Relaxed structures from a DFT study of O at the coincidence interface of Ru(0001) with β-Si3N4(0001)

They can include metastable forms and reference structures, such as a clean host or a free molecule. Learned potentials proposed many of the starting structures, and made any amorphous part.

A periodic cell (N96ORu149Si72), relaxed in r2SCAN with the first 67 atoms held:
318
Lattice="13.5215 0 0 -6.7608 11.71 0 0 0 24.551" pbc="T T T"
Ru 2.24 0.791 0.638
Ru 4.955 5.45 0.638
Ru -3.128 5.488 0.618
Ru -0.438 5.472 0.638
Ru 6.314 7.772 0.618
Ru -3.189 10.163 0.618
Ru 4.944 0.763 0.735
Ru -0.457 0.888 0.662
Ru -1.814 3.144 0.735
Ru 6.22 3.066 0.662
Ru 9.002 3.11 0.68
Ru 7.588 5.405 0.707
Ru -1.715 7.775 0.707
Ru 0.995 7.759 0.662
Ru 3.627 7.806 0.735
Ru -0.434 10.147 0.68
Ru -5.877 10.243 0.707
Ru 4.95 10.166 0.68
Ru 7.614 0.785 0.839
Ru 10.392 0.82 0.839
Ru 3.578 3.05 0.823
Ru 0.849 3.183 0.823
Ru 2.329 5.48 0.823
Ru -4.508 7.808 0.788
Ru 2.273 10.108 0.839
N 11.282 1.07 21.818
N 2.063 1.39 21.819
N 6.953 1.432 21.818
N 4.525 4.998 21.819
N 0.169 5.326 21.819
N 8.827 5.316 21.804
N -2.257 8.893 21.804
N 2.044 9.211 21.818
N 6.948 9.215 21.804
Si 9.543 3.704 21.879
Si -1.563 5.524 21.944
Si 5.563 6.399 21.944
Si 5.194 9.401 21.879
Si -1.219 10.318 21.879
Si -4.003 11.5 21.944
N 4.497 0.027 22.009
Si 5.221 1.648 21.953
Si -1.186 2.462 21.953
N -2.228 3.9 22.009
Si 2.723 7.603 21.953
N 4.488 7.787 22.009
N 9.013 0.001 23.216
Si 10.805 0.17 23.215
Si 7.971 1.469 23.215
N 8.974 2.833 23.203
N 2.252 3.904 23.213
Si 8.375 6.158 23.232
N -4.508 7.808 23.184
Si -2.761 8.08 23.232
Si 7.904 9.185 23.232
Si 1.502 10.075 23.215
N -0.181 10.261 23.203
N 4.724 10.329 23.203
Si 1.597 2.174 23.281
Si 4.079 4.202 23.281
Si 1.082 5.337 23.281
N -0.166 2.264 23.372
N 4.882 2.631 23.372
N -2.109 6.414 23.38
N 6.606 6.427 23.38
N 2.041 6.818 23.372
N -4.501 10.583 23.38
Ru 10.34 3.922 2.735
Ru 4.983 8.604 2.736
Ru -1.806 10.902 2.737
Ru 0.912 1.542 2.781
Ru 3.596 1.511 2.808
Ru 6.291 1.569 2.791
Ru 11.737 1.579 2.787
Ru -0.493 3.939 2.809
Ru 2.253 3.906 2.821
Ru 4.967 3.926 2.781
Ru 7.649 3.892 2.762
Ru -1.828 6.237 2.842
Ru 0.879 6.247 2.781
Ru 9.011 6.203 2.755
Ru 3.654 6.269 2.811
Ru 6.31 6.274 2.844
Ru -3.117 8.61 2.755
Ru -0.432 8.59 2.762
Ru 2.26 8.567 2.787
Ru 7.623 8.615 2.758
Ru -4.49 10.918 2.845
Ru 6.299 10.95 2.761
Ru 8.993 1.584 2.862
Ru 0.893 10.905 2.863
Ru 3.631 10.941 2.873
Ru 2.248 0.779 4.912
Ru 4.959 0.778 4.938
Ru 7.644 0.781 4.942
Ru 10.366 0.799 4.936
Ru 13.064 0.785 4.943
Ru 0.884 3.117 4.927
Ru 3.614 3.118 4.929
Ru 6.304 3.12 4.929
Ru 9.012 3.146 4.922
Ru 11.706 3.125 4.934
Ru -0.455 5.472 4.907
Ru 2.251 5.483 4.929
Ru 4.959 5.467 4.913
Ru 7.663 5.461 4.904
Ru 10.353 5.457 4.919
Ru -1.805 7.817 4.902
Ru 0.9 7.808 4.927
Ru 6.298 7.822 4.921
Ru 9.007 7.811 4.901
Ru -3.148 10.148 4.919
Ru -0.473 10.145 4.925
Ru 2.257 10.137 4.937
Ru 4.967 10.139 4.929
Ru 7.647 10.152 4.907
Ru 3.604 7.821 4.956
Ru 2.253 3.91 7.044
Ru 9.014 6.266 7.038
Ru -3.178 8.589 7.036
Ru 0.898 1.571 7.102
Ru 3.608 1.586 7.097
Ru 6.314 1.586 7.105
Ru 9.011 1.571 7.085
Ru 11.735 1.558 7.089
Ru -0.434 3.895 7.093
Ru 4.952 3.902 7.092
Ru 7.664 3.908 7.059
Ru 10.373 3.895 7.067
Ru 0.908 6.247 7.091
Ru 3.584 6.247 7.104
Ru 6.311 6.247 7.081
Ru -1.801 6.255 7.073
Ru -0.457 8.597 7.059
Ru 2.232 8.587 7.102
Ru 4.935 8.603 7.081
Ru 7.669 8.581 7.052
Ru -4.52 10.93 7.084
Ru 0.893 10.939 7.09
Ru 3.597 10.93 7.113
Ru 6.293 10.927 7.071
Ru -1.802 10.95 7.064
Ru 10.349 5.478 9.143
Ru 6.319 7.818 9.143
Ru -1.839 7.863 9.139
Ru -3.163 10.134 9.149
Ru 2.252 0.805 9.164
Ru 7.687 0.782 9.224
Ru 10.384 0.779 9.181
Ru 4.962 0.856 9.213
Ru -1.744 3.095 9.202
Ru 9.016 3.124 9.194
Ru 6.328 3.163 9.246
Ru -0.427 5.459 9.164
Ru 4.938 5.452 9.162
Ru 7.718 5.465 9.15
Ru 0.854 7.804 9.239
Ru 3.536 7.794 9.233
Ru 9.01 7.807 9.226
Ru 2.249 10.142 9.209
Ru 7.612 10.097 9.159
Ru -0.46 10.158 9.194
Ru 4.913 10.181 9.235
Ru 13.089 0.74 9.251
Ru 0.904 3.093 9.268
Ru 3.634 3.143 9.268
Ru 2.221 5.487 9.274
Ru -1.843 6.278 11.108
Ru 6.352 6.279 11.11
Ru -4.534 10.876 11.113
Ru 10.493 3.908 11.207
Ru 4.908 8.47 11.22
Ru -1.874 11.04 11.209
Ru 11.743 1.412 11.27
Ru 9.102 1.646 11.315
Ru 6.41 1.65 11.292
Ru 2.253 3.904 11.264
Ru 7.712 3.988 11.312
Ru 9.041 6.2 11.305
Ru -3.121 8.622 11.305
Ru -0.558 8.589 11.298
Ru 2.127 8.629 11.305
Ru 7.598 8.588 11.31
Ru 0.794 10.871 11.324
Ru 6.389 10.862 11.337
Ru 0.987 1.506 11.36
Ru 3.584 1.661 11.386
Ru -0.356 3.86 11.383
Ru 4.982 3.982 11.36
Ru 0.832 6.238 11.358
Ru 3.549 6.16 11.389
O 2.404 11.594 11.914
N 2.115 1.385 13.223
N 4.519 5.019 13.224
N 0.164 5.291 13.213
N 8.687 5.277 13.225
N -2.139 8.775 13.222
N 7.038 9.353 13.225
N 11.344 1.187 13.289
N 6.822 1.383 13.326
Si 5.117 1.548 13.343
Si -1.194 2.594 13.331
Si 9.391 3.711 13.313
Si -1.572 5.579 13.277
Si 5.644 6.369 13.286
Si 2.883 7.546 13.343
N 2.155 9.091 13.323
Si 5.33 9.513 13.305
Si -1.131 10.167 13.31
Si -4.037 11.443 13.282
N 11.156 3.964 13.355
N 4.653 7.868 13.357
N -2.244 11.561 13.356
N 2.261 3.898 14.518
Si 10.77 0.244 14.607
Si 7.927 1.374 14.635
Si 1.58 2.289 14.621
Si 3.996 4.111 14.623
Si 1.211 5.296 14.617
Si 8.296 6.196 14.639
N -4.489 7.798 14.58
Si -2.735 7.969 14.634
Si 8.017 9.235 14.645
Si 1.616 10.06 14.63
N 2.263 11.703 14.62
N -0.164 2.512 14.727
N 4.671 2.489 14.732
N 8.946 2.819 14.71
N -2.031 6.385 14.739
N 6.571 6.371 14.746
N 2.285 6.686 14.732
N -0.144 10.224 14.712
N 4.753 10.353 14.687
N -4.499 10.644 14.747
N 11.281 1.048 16.102
N 2.031 1.426 16.099
N 6.976 1.425 16.12
Si 5.229 1.621 16.149
Si -1.198 2.465 16.142
Si 9.508 3.703 16.119
N 11.273 3.887 16.11
N 4.519 4.936 16.099
N 0.235 5.336 16.095
N 8.793 5.322 16.093
Si -1.526 5.503 16.141
Si 5.547 6.376 16.144
Si 2.753 7.607 16.147
N 4.51 7.809 16.109
N -2.234 8.841 16.089
N 2.049 9.219 16.119
N 6.993 9.242 16.088
Si 5.232 9.432 16.108
Si -1.191 10.271 16.118
Si -3.993 11.527 16.146
N -2.234 11.709 16.113
Si 10.777 0.192 17.53
Si 7.973 1.42 17.543
Si 1.544 2.284 17.539
N 2.258 3.9 17.521
Si 4.015 4.09 17.539
Si 1.216 5.327 17.538
Si 8.304 6.187 17.528
N -4.501 7.804 17.518
Si -2.743 7.99 17.525
Si 7.979 9.233 17.528
Si 1.551 10.088 17.54
N 4.751 10.29 17.545
N 2.259 11.707 17.546
N -0.214 2.456 17.581
N 4.744 2.482 17.585
N 9.004 2.861 17.556
N -2.01 6.377 17.574
N 6.54 6.358 17.579
N 2.246 6.762 17.585
N -0.213 10.259 17.556
N -4.513 10.675 17.579
N 4.508 0.001 19.03
N 11.292 1.033 18.977
N 2.02 1.421 18.984
N 6.984 1.45 18.984
Si 5.223 1.619 19.029
Si -1.205 2.473 19.025
Si 9.517 3.712 18.99
N -2.247 3.903 19.029
N 4.524 4.939 18.983
N 0.226 5.347 18.982
N 8.78 5.323 18.969
Si -1.534 5.518 19.021
Si 5.552 6.378 19.021
Si 2.751 7.613 19.029
N 4.51 7.803 19.028
N -2.235 8.839 18.966
N 2.017 9.221 18.984
N 6.987 9.253 18.966
Si 5.223 9.421 18.985
Si -1.209 10.283 18.989
Si -4.008 11.521 19.023
N 9.016 0 20.443
Si 10.778 0.181 20.405
Si 7.978 1.436 20.409
Si 1.54 2.286 20.417
N 9.02 2.866 20.421
N 2.254 3.903 20.441
Si 4.012 4.094 20.418
Si 1.21 5.331 20.418
Si 8.298 6.194 20.396
N -4.506 7.807 20.417
Si -2.751 7.992 20.395
Si 7.976 9.234 20.397
Si 1.53 10.093 20.408
N -0.23 10.28 20.421
N 4.735 10.273 20.417
N -0.215 2.462 20.471
N 4.737 2.486 20.471
N -2.028 6.381 20.465
N 6.542 6.373 20.467
N 2.241 6.761 20.472
N -4.511 10.665 20.467

A periodic cell (N96ORu149Si72), relaxed in r2SCAN with the first 67 atoms held:
318
Lattice="13.5215 0 0 -6.7608 11.71 0 0 0 24.551" pbc="T T T"
Ru 2.24 0.791 0.638
Ru 4.955 5.45 0.638
Ru -3.128 5.488 0.618
Ru -0.438 5.472 0.638
Ru 6.314 7.772 0.618
Ru -3.189 10.163 0.618
Ru 4.944 0.763 0.735
Ru -0.457 0.888 0.662
Ru -1.814 3.144 0.735
Ru 6.22 3.066 0.662
Ru 9.002 3.11 0.68
Ru 7.588 5.405 0.707
Ru -1.715 7.775 0.707
Ru 0.995 7.759 0.662
Ru 3.627 7.806 0.735
Ru -0.434 10.147 0.68
Ru -5.877 10.243 0.707
Ru 4.95 10.166 0.68
Ru 7.614 0.785 0.839
Ru 10.392 0.82 0.839
Ru 3.578 3.05 0.823
Ru 0.849 3.183 0.823
Ru 2.329 5.48 0.823
Ru -4.508 7.808 0.788
Ru 2.273 10.108 0.839
N 11.282 1.07 21.818
N 2.063 1.39 21.819
N 6.953 1.432 21.818
N 4.525 4.998 21.819
N 0.169 5.326 21.819
N 8.827 5.316 21.804
N -2.257 8.893 21.804
N 2.044 9.211 21.818
N 6.948 9.215 21.804
Si 9.543 3.704 21.879
Si -1.563 5.524 21.944
Si 5.563 6.399 21.944
Si 5.194 9.401 21.879
Si -1.219 10.318 21.879
Si -4.003 11.5 21.944
N 4.497 0.027 22.009
Si 5.221 1.648 21.953
Si -1.186 2.462 21.953
N -2.228 3.9 22.009
Si 2.723 7.603 21.953
N 4.488 7.787 22.009
N 9.013 0.001 23.216
Si 10.805 0.17 23.215
Si 7.971 1.469 23.215
N 8.974 2.833 23.203
N 2.252 3.904 23.213
Si 8.375 6.158 23.232
N -4.508 7.808 23.184
Si -2.761 8.08 23.232
Si 7.904 9.185 23.232
Si 1.502 10.075 23.215
N -0.181 10.261 23.203
N 4.724 10.329 23.203
Si 1.597 2.174 23.281
Si 4.079 4.202 23.281
Si 1.082 5.337 23.281
N -0.166 2.264 23.372
N 4.882 2.631 23.372
N -2.109 6.414 23.38
N 6.606 6.427 23.38
N 2.041 6.818 23.372
N -4.501 10.583 23.38
Ru 10.347 3.93 2.74
Ru 4.989 8.609 2.741
Ru -1.798 10.909 2.741
Ru 0.919 1.549 2.785
Ru 3.603 1.517 2.813
Ru 6.296 1.578 2.792
Ru 11.739 1.587 2.789
Ru 2.26 3.912 2.821
Ru 4.974 3.934 2.782
Ru 7.654 3.899 2.767
Ru -0.489 3.95 2.808
Ru -1.82 6.246 2.847
Ru 9.016 6.212 2.76
Ru 0.885 6.256 2.783
Ru 3.662 6.273 2.811
Ru 6.318 6.281 2.846
Ru -3.112 8.618 2.76
Ru -0.426 8.597 2.767
Ru 2.264 8.576 2.791
Ru 7.631 8.624 2.761
Ru -4.483 10.927 2.849
Ru 6.307 10.956 2.766
Ru 8.999 1.59 2.869
Ru 0.901 10.912 2.868
Ru 3.636 10.948 2.868
Ru -0.445 0.801 4.93
Ru 2.259 0.796 4.918
Ru 4.972 0.791 4.944
Ru 7.657 0.798 4.946
Ru 10.377 0.811 4.936
Ru -1.807 3.144 4.939
Ru 0.901 3.135 4.924
Ru 3.625 3.133 4.934
Ru 6.321 3.136 4.94
Ru 9.022 3.163 4.924
Ru -3.158 5.475 4.923
Ru -0.44 5.489 4.913
Ru 2.263 5.495 4.93
Ru 4.972 5.481 4.916
Ru 7.677 5.473 4.909
Ru -4.498 7.828 4.91
Ru -1.788 7.836 4.907
Ru 0.914 7.827 4.934
Ru 3.621 7.836 4.945
Ru 6.312 7.84 4.926
Ru -5.863 10.169 4.916
Ru -3.131 10.167 4.928
Ru -0.459 10.159 4.932
Ru 2.273 10.157 4.945
Ru 4.983 10.152 4.926
Ru 2.271 3.931 7.049
Ru 9.03 6.295 7.047
Ru -3.152 8.614 7.047
Ru 0.91 1.593 7.103
Ru 3.631 1.607 7.102
Ru 6.337 1.609 7.106
Ru 9.039 1.592 7.114
Ru 11.747 1.582 7.068
Ru -0.415 3.929 7.088
Ru 4.971 3.926 7.095
Ru 7.689 3.927 7.083
Ru 10.386 3.927 7.081
Ru -1.776 6.29 7.077
Ru 0.928 6.281 7.097
Ru 3.607 6.265 7.099
Ru 6.334 6.269 7.085
Ru -0.428 8.628 7.079
Ru 2.255 8.621 7.104
Ru 4.957 8.626 7.09
Ru 7.69 8.608 7.053
Ru -4.497 10.953 7.089
Ru -1.771 10.974 7.084
Ru 0.921 10.968 7.1
Ru 3.623 10.956 7.109
Ru 6.315 10.958 7.086
Ru -3.146 5.535 9.145
Ru 2.263 0.842 9.163
Ru 10.353 0.783 9.233
Ru 4.993 0.888 9.23
Ru -1.739 3.186 9.191
Ru -0.409 5.499 9.174
Ru 4.962 5.478 9.167
Ru 7.742 5.49 9.163
Ru -4.49 7.848 9.24
Ru 3.564 7.811 9.217
Ru 6.339 7.848 9.154
Ru -1.8 7.901 9.157
Ru 7.626 10.142 9.168
Ru -3.119 10.166 9.154
Ru -0.414 10.195 9.229
Ru -0.389 0.775 9.273
Ru 7.709 0.839 9.252
Ru 0.933 3.125 9.276
Ru 9.028 3.149 9.251
Ru 3.651 3.164 9.274
Ru 6.35 3.191 9.258
Ru 2.245 5.513 9.267
Ru 0.9 7.854 9.266
Ru 2.285 10.204 9.258
Ru 4.959 10.19 9.268
O 11.722 1.595 10.372
Ru -1.806 6.31 11.139
Ru 6.377 6.294 11.123
Ru -4.487 10.91 11.103
Ru 10.498 4.016 11.186
Ru 4.921 8.483 11.233
Ru -1.84 11.063 11.233
Ru 6.493 1.679 11.316
Ru 2.279 3.933 11.273
Ru -0.318 3.982 11.335
Ru 9.068 6.216 11.305
Ru -0.509 8.602 11.333
Ru 7.608 8.642 11.3
Ru -3.094 8.669 11.307
Ru 2.186 8.732 11.302
Ru 0.954 11.028 11.304
Ru 1 1.555 11.396
Ru 9.106 1.587 11.412
Ru 3.563 1.675 11.409
Ru 4.982 4.012 11.356
Ru 7.711 4.054 11.364
Ru 3.564 6.193 11.368
Ru 0.849 6.258 11.376
Ru 6.439 10.871 11.378
Ru 3.631 11.007 11.408
N 11.101 0.973 13.074
Si -1.227 2.3 13.081
N 2.122 1.346 13.218
N 4.489 4.984 13.231
N 8.692 5.17 13.208
N 0.145 5.252 13.216
N -2.165 8.72 13.224
N 6.984 9.353 13.234
N 6.799 1.335 13.336
Si 5.091 1.506 13.332
Si 9.381 3.564 13.282
N 11.161 3.776 13.274
Si -1.604 5.438 13.277
Si 5.617 6.331 13.284
Si 2.842 7.502 13.336
N 2.141 9.064 13.345
Si 5.27 9.486 13.326
Si -1.168 10.114 13.318
Si -4.042 11.399 13.289
N 4.62 7.828 13.364
N -2.253 11.518 13.368
N 2.213 3.843 14.519
Si 10.7 0.186 14.577
Si 7.889 1.333 14.649
Si 1.511 2.229 14.59
N -0.258 2.332 14.601
Si 3.958 4.062 14.622
Si 1.182 5.254 14.617
Si 8.278 6.124 14.613
N 8.998 7.74 14.553
Si -2.765 7.895 14.621
Si 7.984 9.189 14.637
Si 1.567 10.006 14.643
N 2.197 11.643 14.575
N 4.652 2.447 14.729
N 8.917 2.759 14.728
N -2.084 6.292 14.716
N 6.553 6.317 14.737
N 2.255 6.647 14.732
N -0.182 10.168 14.716
N 4.72 10.317 14.715
N -4.519 10.594 14.744
N 11.22 1.008 16.06
N 1.992 1.388 16.08
N 6.945 1.383 16.131
Si -1.236 2.406 16.063
Si 9.485 3.66 16.114
N 11.248 3.838 16.083
N 4.488 4.899 16.093
N 0.207 5.288 16.094
N 8.771 5.279 16.085
Si -1.557 5.449 16.136
Si 5.528 6.332 16.136
Si 2.734 7.568 16.147
N 4.491 7.77 16.108
N -2.256 8.781 16.073
N 2.022 9.179 16.125
N 6.974 9.202 16.09
Si 5.213 9.395 16.121
Si -1.227 10.224 16.117
Si -4.026 11.492 16.14
N -2.266 11.667 16.115
Si 5.197 1.582 16.15
Si 10.751 0.164 17.512
Si 7.951 1.394 17.546
Si 1.513 2.252 17.517
N -0.247 2.418 17.524
N 2.235 3.868 17.518
Si 3.991 4.061 17.54
Si 1.196 5.295 17.537
Si 8.285 6.155 17.517
N 9.002 7.771 17.512
Si -2.761 7.952 17.522
Si 7.963 9.202 17.528
Si 1.525 10.057 17.539
N 4.734 10.265 17.549
N 2.233 11.676 17.531
N 4.721 2.452 17.585
N 8.984 2.833 17.561
N -2.029 6.34 17.567
N 6.522 6.325 17.57
N 2.227 6.731 17.587
N -0.238 10.226 17.55
N -4.533 10.646 17.579
N 11.275 1.014 18.956
N 1.997 1.401 18.972
N 6.97 1.432 18.99
Si 5.209 1.6 19.032
Si -1.217 2.453 18.992
Si 9.505 3.694 18.986
N 11.262 3.883 19.017
N 4.509 4.92 18.978
N 0.213 5.326 18.984
N 8.768 5.305 18.964
Si -1.547 5.497 19.02
Si 5.539 6.358 19.017
Si 2.738 7.593 19.026
N 4.497 7.785 19.026
N -2.249 8.816 18.957
N 2.003 9.202 18.984
N 6.975 9.232 18.968
Si 5.212 9.404 18.989
Si -1.225 10.263 18.987
Si -4.025 11.504 19.018
N -2.268 11.692 19.03
Si 10.775 0.176 20.4
Si 7.973 1.429 20.41
Si 1.529 2.274 20.408
N 9.015 2.858 20.424
N 2.247 3.892 20.44
Si 4.005 4.086 20.42
Si 1.205 5.32 20.417
Si 8.292 6.184 20.391
N 9.01 7.798 20.416
Si -2.757 7.983 20.397
Si 7.972 9.225 20.396
Si 1.524 10.085 20.405
N -0.237 10.27 20.416
N 4.73 10.267 20.417
N 2.25 11.702 20.438
N -0.227 2.45 20.451
N 4.729 2.477 20.471
N -2.034 6.371 20.462
N 6.535 6.363 20.461
N 2.236 6.752 20.475
N -4.518 10.658 20.469

A slab (N96ORu150Si72), relaxed in r2SCAN with the first 67 atoms held:
319
Lattice="13.5215 0 0 -6.7608 11.71 0 0 0 35.77" pbc="T T F"
N 11.282 1.07 15.294
N 2.063 1.39 15.295
N 6.953 1.432 15.294
N 4.525 4.998 15.295
N 0.169 5.326 15.295
N 8.827 5.316 15.28
N -2.257 8.893 15.28
N 2.044 9.211 15.294
N 6.948 9.215 15.28
Si 5.221 1.648 15.429
Si -1.186 2.462 15.429
Si 9.543 3.704 15.356
Si -1.563 5.524 15.421
Si 5.563 6.399 15.421
Si 2.723 7.604 15.429
Si 5.194 9.401 15.356
Si -1.219 10.318 15.356
Si -4.003 11.5 15.421
N 4.496 0.027 15.486
N -2.228 3.9 15.486
N 4.488 7.787 15.486
N 9.013 0.001 16.692
Si 10.805 0.17 16.692
Si 7.971 1.469 16.692
N 8.974 2.833 16.679
N 2.252 3.904 16.69
Si 8.375 6.158 16.708
N -4.508 7.808 16.66
Si -2.761 8.08 16.708
Si 7.904 9.185 16.708
Si 1.502 10.075 16.692
N -0.181 10.261 16.679
N 4.724 10.329 16.679
Si 1.597 2.174 16.758
N -0.166 2.264 16.848
N 4.882 2.631 16.848
Si 4.079 4.202 16.758
Si 1.082 5.337 16.758
N 2.041 6.818 16.848
N -2.109 6.414 16.856
N 6.606 6.427 16.856
N -4.501 10.583 16.856
Ru -3.128 5.488 18.645
Ru 6.313 7.772 18.645
Ru -3.189 10.163 18.645
Ru 2.24 0.791 18.666
Ru -0.457 0.888 18.69
Ru 6.22 3.066 18.69
Ru 9.002 3.11 18.708
Ru 4.955 5.45 18.666
Ru 7.588 5.405 18.734
Ru -0.438 5.472 18.666
Ru -1.716 7.775 18.734
Ru 0.995 7.76 18.69
Ru -0.434 10.147 18.708
Ru -5.877 10.243 18.734
Ru 4.95 10.166 18.708
Ru 4.944 0.763 18.763
Ru 3.578 3.05 18.85
Ru -1.814 3.144 18.763
Ru 0.849 3.183 18.85
Ru 2.329 5.48 18.85
Ru -4.508 7.808 18.815
Ru 3.627 7.806 18.763
Ru 7.614 0.785 18.866
Ru 10.392 0.82 18.866
Ru 2.272 10.108 18.866
N 4.504 0.002 6.5
N -2.253 3.906 6.5
N 4.506 7.806 6.5
N 11.256 1.064 6.7
N 2.05 1.436 6.706
N 6.972 1.413 6.7
N 4.492 4.963 6.706
N 0.216 5.314 6.706
N 8.81 5.338 6.694
N -2.267 8.867 6.694
N 2.051 9.238 6.7
N 6.976 9.219 6.694
Si 2.809 0.046 6.945
Si 5.39 1.449 6.945
Si 12.079 2.415 6.945
Si 9.57 3.949 6.933
Si -1.367 5.352 6.945
Si 5.316 6.315 6.945
Si 2.81 7.849 6.945
Si 5.393 9.256 6.933
Si -1.444 10.219 6.933
Si 10.762 0.187 8.049
Si 7.978 1.423 8.049
Si 8.298 6.202 8.045
Si -2.76 7.992 8.045
Si 7.98 9.23 8.045
Si 1.539 10.103 8.049
N 9.013 0.001 8.077
Si 1.538 2.298 8.057
N 9.059 2.851 8.14
N 2.253 3.905 8.086
Si 4.001 4.089 8.057
Si 1.219 5.326 8.057
N -4.508 7.808 8.07
N 4.697 10.246 8.14
N -0.238 10.326 8.14
N 4.696 2.439 8.154
N -0.238 2.521 8.154
N -2.063 6.343 8.151
N 6.522 6.423 8.151
N 2.3 6.753 8.154
N -4.462 10.658 8.151
N 4.506 0.001 9.553
N 11.294 1.003 9.568
N 1.978 1.429 9.576
N 7.005 1.476 9.569
Si 5.248 1.623 9.623
Si -1.221 2.451 9.623
Si 9.491 3.737 9.606
N -2.255 3.905 9.553
N 4.534 4.905 9.576
N 8.739 5.332 9.562
N 0.246 5.38 9.576
Si -1.512 5.526 9.621
Si 5.539 6.354 9.621
Si 2.731 7.639 9.623
N 4.507 7.807 9.553
N -2.227 8.808 9.562
N 1.98 9.235 9.569
N 7.007 9.283 9.562
Si 5.249 9.43 9.606
Si -1.222 10.257 9.606
Si -4.03 11.544 9.621
N 9.013 0.001 11.019
Si 10.769 0.186 11.005
Si 7.976 1.429 11.005
Si 1.534 2.293 11.014
N -0.229 2.47 11.05
N 4.736 2.473 11.05
N 9.012 2.868 11.027
N 2.252 3.905 11.024
Si 4.007 4.088 11.014
Si 1.216 5.333 11.014
Si 8.294 6.198 10.998
N -2.024 6.376 11.046
N 6.531 6.372 11.046
N 2.251 6.771 11.05
N -4.508 7.808 11.004
Si -2.754 7.99 10.998
Si 7.979 9.236 10.998
Si 1.534 10.099 11.005
N -0.229 10.277 11.027
N 4.736 10.279 11.027
N -4.511 10.675 11.046
N 11.289 1.031 12.45
N 6.984 1.457 12.45
N 8.771 5.327 12.44
N -2.239 8.838 12.44
N 2.007 9.226 12.45
N 6.986 9.258 12.44
N 4.503 0.003 12.497
N 2.009 1.422 12.458
Si 5.223 1.619 12.501
Si -1.212 2.475 12.501
Si 9.512 3.72 12.467
N -2.251 3.906 12.497
N 4.525 4.935 12.458
N 0.224 5.357 12.458
Si -1.535 5.52 12.497
Si 5.546 6.377 12.497
Si 2.747 7.62 12.501
N 4.506 7.804 12.497
Si 5.224 9.419 12.467
Si -1.218 10.284 12.467
Si -4.014 11.527 12.497
N 9.013 0.001 13.916
Si 10.776 0.182 13.882
Si 7.976 1.437 13.882
Si 1.538 2.287 13.895
N -0.219 2.464 13.943
N 4.736 2.485 13.943
N 9.019 2.868 13.894
N 2.252 3.905 13.923
Si 4.011 4.094 13.895
Si 1.209 5.333 13.895
Si 8.296 6.196 13.872
N -2.031 6.381 13.94
N 6.539 6.376 13.94
N 2.241 6.765 13.943
N -4.508 7.808 13.895
Si -2.753 7.993 13.873
Si 7.975 9.235 13.872
Si 1.528 10.094 13.882
N -0.233 10.283 13.894
N 4.732 10.273 13.894
N -4.511 10.667 13.94
Ru 0.914 1.539 20.807
Ru 3.591 1.502 20.83
Ru 6.286 1.566 20.813
Ru 11.735 1.576 20.816
Ru -0.495 3.941 20.83
Ru 4.968 3.924 20.808
Ru 7.648 3.886 20.795
Ru 10.34 3.919 20.768
Ru 0.873 6.242 20.807
Ru 9.008 6.202 20.79
Ru 3.66 6.261 20.828
Ru -3.118 8.603 20.789
Ru -0.434 8.581 20.799
Ru 2.26 8.562 20.815
Ru 4.984 8.6 20.769
Ru 7.627 8.61 20.791
Ru -1.81 10.897 20.772
Ru 6.304 10.945 20.793
Ru 8.99 1.579 20.89
Ru 2.252 3.901 20.853
Ru -1.828 6.235 20.872
Ru 6.312 6.27 20.87
Ru -4.488 10.911 20.872
Ru 0.898 10.899 20.893
Ru 3.633 10.936 20.89
Ru 2.248 0.773 22.946
Ru 3.615 3.111 22.948
Ru -0.457 5.471 22.946
Ru 2.255 5.482 22.947
Ru 4.963 5.464 22.944
Ru 7.665 5.461 22.939
Ru 10.35 5.459 22.945
Ru -1.8 7.807 22.944
Ru 6.312 7.825 22.947
Ru -0.471 10.138 22.941
Ru 7.656 10.151 22.94
Ru 4.958 0.765 22.967
Ru 7.647 0.777 22.963
Ru 10.369 0.796 22.96
Ru 13.065 0.784 22.957
Ru 0.884 3.119 22.951
Ru 6.307 3.119 22.953
Ru 9.014 3.144 22.954
Ru 11.701 3.128 22.966
Ru 0.905 7.805 22.957
Ru 3.618 7.819 22.964
Ru 9.012 7.806 22.958
Ru -3.146 10.144 22.951
Ru 2.268 10.142 22.962
Ru 4.977 10.142 22.954
Ru 0.902 1.562 25.114
Ru 3.605 1.557 25.115
Ru 6.305 1.562 25.099
Ru 9.007 1.558 25.12
Ru 11.722 1.561 25.118
Ru -0.45 3.904 25.112
Ru 2.251 3.901 25.088
Ru 4.954 3.902 25.108
Ru 7.659 3.903 25.104
Ru 10.363 3.905 25.112
Ru -1.807 6.248 25.121
Ru 0.9 6.244 25.116
Ru 3.605 6.241 25.108
Ru 6.311 6.247 25.11
Ru 9.012 6.243 25.101
Ru -3.155 8.583 25.086
Ru -0.452 8.583 25.105
Ru 2.252 8.579 25.099
Ru 4.96 8.588 25.11
Ru 7.663 8.588 25.1
Ru -4.503 10.921 25.123
Ru -1.806 10.924 25.111
Ru 0.902 10.927 25.114
Ru 3.601 10.926 25.122
Ru 6.312 10.929 25.11
Ru 2.251 0.779 27.234
Ru 10.366 0.778 27.237
Ru 0.901 3.121 27.245
Ru 3.602 3.119 27.239
Ru 6.308 3.128 27.242
Ru 9.013 3.122 27.24
Ru -0.452 5.459 27.235
Ru 2.252 5.461 27.238
Ru 4.958 5.463 27.232
Ru 7.661 5.464 27.235
Ru 10.363 5.462 27.24
Ru 3.613 7.8 27.244
Ru 6.311 7.804 27.237
Ru 9.008 7.8 27.247
Ru -0.453 10.143 27.193
Ru 4.959 10.147 27.24
Ru 7.661 10.143 27.238
Ru -0.449 0.776 27.253
Ru 4.952 0.766 27.267
Ru 7.663 0.768 27.257
Ru 11.715 3.122 27.255
Ru -1.795 7.806 27.256
Ru 0.888 7.803 27.264
Ru -3.149 10.151 27.26
Ru 2.246 10.151 27.257
Ru 3.612 1.545 29.297
Ru 9.003 1.544 29.296
Ru 0.892 1.567 29.291
Ru 6.307 1.637 29.279
Ru 11.726 1.56 29.29
Ru -0.453 3.887 29.29
Ru 2.253 3.903 29.28
Ru 4.95 3.894 29.284
Ru 7.665 3.896 29.284
Ru 10.363 3.905 29.287
Ru 3.601 6.239 29.285
Ru 6.307 6.243 29.291
Ru 9.017 6.238 29.287
Ru -1.796 6.253 29.302
Ru 0.898 6.253 29.296
Ru -3.219 8.546 29.28
Ru 2.315 8.544 29.279
Ru 4.957 8.59 29.287
Ru 7.663 8.589 29.288
Ru -4.495 10.926 29.301
Ru 3.589 10.925 29.296
Ru 6.309 10.922 29.287
Ru -0.454 8.486 29.354
Ru -1.891 10.973 29.353
Ru 0.985 10.972 29.351
O -0.455 10.144 30.442
